Relaxed surfaces of SnPb2O4 (Pbam)

Miller indices refer to the conventional cell with roughly a = 8.8 Å, b = 8.3 Å, c = 6.4 Å. A slab's termination, or an adsorbate's site, needn't be the most stable one. Unless it was free, the lattice is the bulk crystal's, which may come from another functional.

A (010) slab (32 O, 16 Pb and 8 Sn atoms), relaxed in r2SCAN+rVV10:
56
Lattice="6.2895 0 0 0 8.9827 0 0 0 32.8006" pbc="T T F"
Pb 0 0.294 7.229
O 1.55 8.447 8.542
O 4.739 8.447 8.542
O 0 1.695 8.962
Pb 3.145 7.051 9.049
O 3.145 1.944 9.35
Sn 1.567 0.892 10.071
Sn 4.723 0.892 10.071
O 3.145 8.562 10.791
Pb 3.145 3.741 11.113
O 0 8.925 11.105
Pb 0 6.616 11.293
O 1.601 2.227 11.604
O 4.688 2.227 11.604
O 1.563 6.758 12.83
O 4.726 6.758 12.83
Pb 0 2.156 13.104
O 0 4.445 13.192
Pb 3.145 8.262 13.152
O 3.145 4.212 13.452
Sn 1.572 5.294 14.273
Sn 4.718 5.294 14.273
O 3.145 6.418 15.098
Pb 3.145 2.31 15.398
O 0 6.14 15.367
Pb 0 8.435 15.557
O 1.576 3.829 15.71
O 4.714 3.829 15.71
O 1.576 8.32 17.09
O 4.714 8.32 17.09
Pb 0 3.944 17.243
O 0 1.649 17.433
Pb 3.145 6.802 17.403
O 3.145 1.926 17.703
Sn 1.572 0.803 18.528
Sn 4.718 0.803 18.528
O 3.145 8.704 19.349
Pb 3.145 3.77 19.649
O 0 8.937 19.609
Pb 0 6.647 19.696
O 1.563 2.267 19.971
O 4.726 2.267 19.971
O 1.601 6.718 21.196
O 4.688 6.718 21.196
Pb 0 2.125 21.508
O 0 4.434 21.695
Pb 3.145 8.232 21.688
O 3.145 4.071 22.01
Sn 1.567 5.383 22.729
Sn 4.723 5.383 22.729
O 3.145 6.436 23.451
Pb 3.145 2.559 23.751
O 0 6.186 23.838
O 1.55 3.956 24.259
O 4.739 3.956 24.259
Pb 0 4.786 25.572

A (100) slab (32 O, 16 Pb and 8 Sn atoms), relaxed in r2SCAN+rVV10:
56
Lattice="6.2895 0 0 0 8.3553 0 0 0 33.8599" pbc="T T F"
Pb 3.145 5.435 7.295
O 1.586 6.3 8.574
O 4.703 6.3 8.574
Pb 0 7.726 9.038
O 3.145 4.089 9.077
O 0 3.838 9.497
Sn 1.574 4.935 10.147
Sn 4.716 4.935 10.147
O 0 6.27 10.85
O 3.145 5.903 11.16
Pb 0 2.173 11.474
Pb 3.145 8.182 11.594
O 1.55 3.713 11.773
O 4.74 3.713 11.773
O 1.584 7.859 13.12
O 4.705 7.859 13.12
Pb 3.145 4.015 13.248
Pb 0 6.332 13.242
O 3.145 1.755 13.588
O 0 1.988 13.834
Sn 1.565 0.888 14.64
Sn 4.724 0.888 14.64
O 0 8.109 15.467
O 3.145 0.03 15.711
O 1.571 2.285 16.147
O 4.718 2.285 16.147
Pb 0 3.822 16.061
Pb 3.145 6.13 16.205
Pb 3.145 1.953 17.655
O 1.571 6.463 17.713
O 4.718 6.463 17.713
Pb 0 8 17.799
O 3.145 4.207 18.149
O 0 3.931 18.393
Sn 1.565 5.065 19.22
Sn 4.724 5.065 19.22
O 0 6.166 20.026
O 3.145 5.933 20.272
Pb 0 2.154 20.618
Pb 3.145 8.193 20.611
O 1.584 3.681 20.74
O 4.705 3.681 20.74
O 1.55 7.891 22.087
O 4.74 7.891 22.087
Pb 3.145 4.004 22.266
Pb 0 6.351 22.386
O 3.145 1.726 22.7
O 0 2.092 23.01
Sn 1.574 0.757 23.713
Sn 4.716 0.757 23.713
O 0 8.015 24.363
Pb 0 3.548 24.822
O 3.145 8.267 24.783
O 1.586 2.122 25.286
O 4.703 2.122 25.286
Pb 3.145 1.257 26.565

A (110) slab (32 O, 16 Pb and 8 Sn atoms), relaxed in r2SCAN+rVV10 with the first 16 atoms held:
56
Lattice="6.2895 0 0 0 12.2678 0 0 0 26.6744" pbc="T T F"
Pb 0 0.143 11.492
Pb 3.145 6.51 11.527
O 3.145 9.23 11.626
O 0 9.552 11.645
O 1.572 3.154 12.313
O 4.718 3.154 12.313
Pb 3.145 1.832 13.092
Pb 0 4.283 13.347
Pb 0 7.985 13.328
Pb 3.145 10.435 13.582
O 1.572 9.113 14.361
O 4.718 9.113 14.361
O 0 2.716 15.029
O 3.145 3.038 15.048
Pb 3.145 5.757 15.147
Pb 0 12.125 15.183
Pb 0 1.934 7.626
Pb 3.145 4.825 7.721
O 1.568 3.365 8.185
O 4.722 3.365 8.185
Pb 0 6.722 8.908
O 0 9.131 8.933
O 3.145 9.718 8.936
Pb 3.145 12.114 8.899
O 0 1.895 9.912
O 3.145 4.697 10.009
Sn 1.57 9.426 10.219
Sn 4.72 9.426 10.219
O 3.145 1.973 10.337
Sn 1.57 3.295 10.276
Sn 4.72 3.295 10.276
O 1.594 7.352 10.261
O 4.696 7.352 10.261
O 1.555 11.493 10.279
O 4.734 11.493 10.279
O 0 4.604 10.443
O 0 7.663 16.231
O 3.145 10.295 16.337
O 1.555 0.774 16.395
O 4.734 0.774 16.395
O 1.594 4.916 16.413
O 4.696 4.916 16.413
Sn 1.57 8.973 16.398
Sn 4.72 8.973 16.398
Sn 1.57 2.842 16.455
Sn 4.72 2.842 16.455
O 3.145 7.571 16.665
O 0 10.372 16.762
O 3.145 2.549 17.738
O 0 3.137 17.742
Pb 3.145 0.154 17.776
Pb 0 5.546 17.766
O 1.568 8.903 18.489
O 4.722 8.903 18.489
Pb 3.145 7.443 18.953
Pb 0 10.333 19.048

A (110) slab (48 O, 24 Pb and 12 Sn atoms), relaxed in r2SCAN+rVV10 with the first 32 atoms held:
84
Lattice="6.2895 0 0 0 12.2678 0 0 0 32.7923" pbc="T T F"
Pb 3.145 1.832 13.092
Pb 0 4.283 13.347
Pb 0 7.985 13.328
Pb 3.145 10.435 13.582
O 1.572 9.113 14.361
O 4.718 9.113 14.361
O 0 2.716 15.029
O 3.145 3.038 15.048
Pb 3.145 5.757 15.147
Pb 0 12.125 15.183
O 0 7.625 16.168
O 3.145 10.338 16.301
O 1.572 0.806 16.383
O 4.718 0.806 16.383
Sn 1.568 2.845 16.396
Sn 4.722 2.845 16.396
O 1.572 4.885 16.409
O 4.718 4.885 16.409
Sn 1.568 8.979 16.396
Sn 4.722 8.979 16.396
O 3.145 7.621 16.491
O 0 10.333 16.624
Pb 0 5.834 17.61
Pb 3.145 12.201 17.645
O 3.145 2.652 17.744
O 0 2.975 17.763
O 1.572 8.845 18.431
O 4.718 8.845 18.431
Pb 3.145 7.523 19.21
Pb 0 1.408 19.446
Pb 0 9.974 19.464
Pb 3.145 3.858 19.7
Pb 0 1.865 7.656
Pb 3.145 4.781 7.719
O 1.57 3.313 8.176
O 4.72 3.313 8.176
Pb 0 6.669 8.924
O 0 9.111 8.939
O 3.145 9.677 8.941
Pb 3.145 12.107 8.904
O 0 1.861 9.939
O 3.145 4.673 10.003
Sn 1.571 9.397 10.215
Sn 4.718 9.397 10.215
O 3.145 1.938 10.348
Sn 1.57 3.269 10.263
Sn 4.72 3.269 10.263
O 1.573 7.332 10.283
O 4.717 7.332 10.283
O 1.575 11.457 10.285
O 4.714 11.457 10.285
O 0 4.586 10.423
Pb 0 12.266 11.534
Pb 3.145 6.567 11.569
O 3.145 9.144 11.65
O 0 9.605 11.659
O 1.579 3.168 12.292
O 4.711 3.168 12.292
O 1.579 2.522 20.5
O 4.711 2.522 20.5
O 0 8.354 21.133
O 3.145 8.814 21.142
Pb 3.145 11.392 21.224
Pb 0 5.692 21.259
O 0 1.105 22.369
O 3.145 3.753 22.444
Sn 1.57 2.422 22.529
Sn 4.72 2.422 22.529
O 1.575 6.501 22.507
O 4.714 6.501 22.507
O 1.573 10.626 22.509
O 4.717 10.626 22.509
Sn 1.571 8.562 22.577
Sn 4.718 8.562 22.577
O 3.145 1.018 22.789
O 0 3.829 22.853
Pb 3.145 5.851 23.888
O 3.145 8.281 23.851
O 0 8.847 23.854
Pb 0 11.289 23.869
O 1.57 2.377 24.616
O 4.72 2.377 24.616
Pb 3.145 0.91 25.073
Pb 0 3.825 25.136
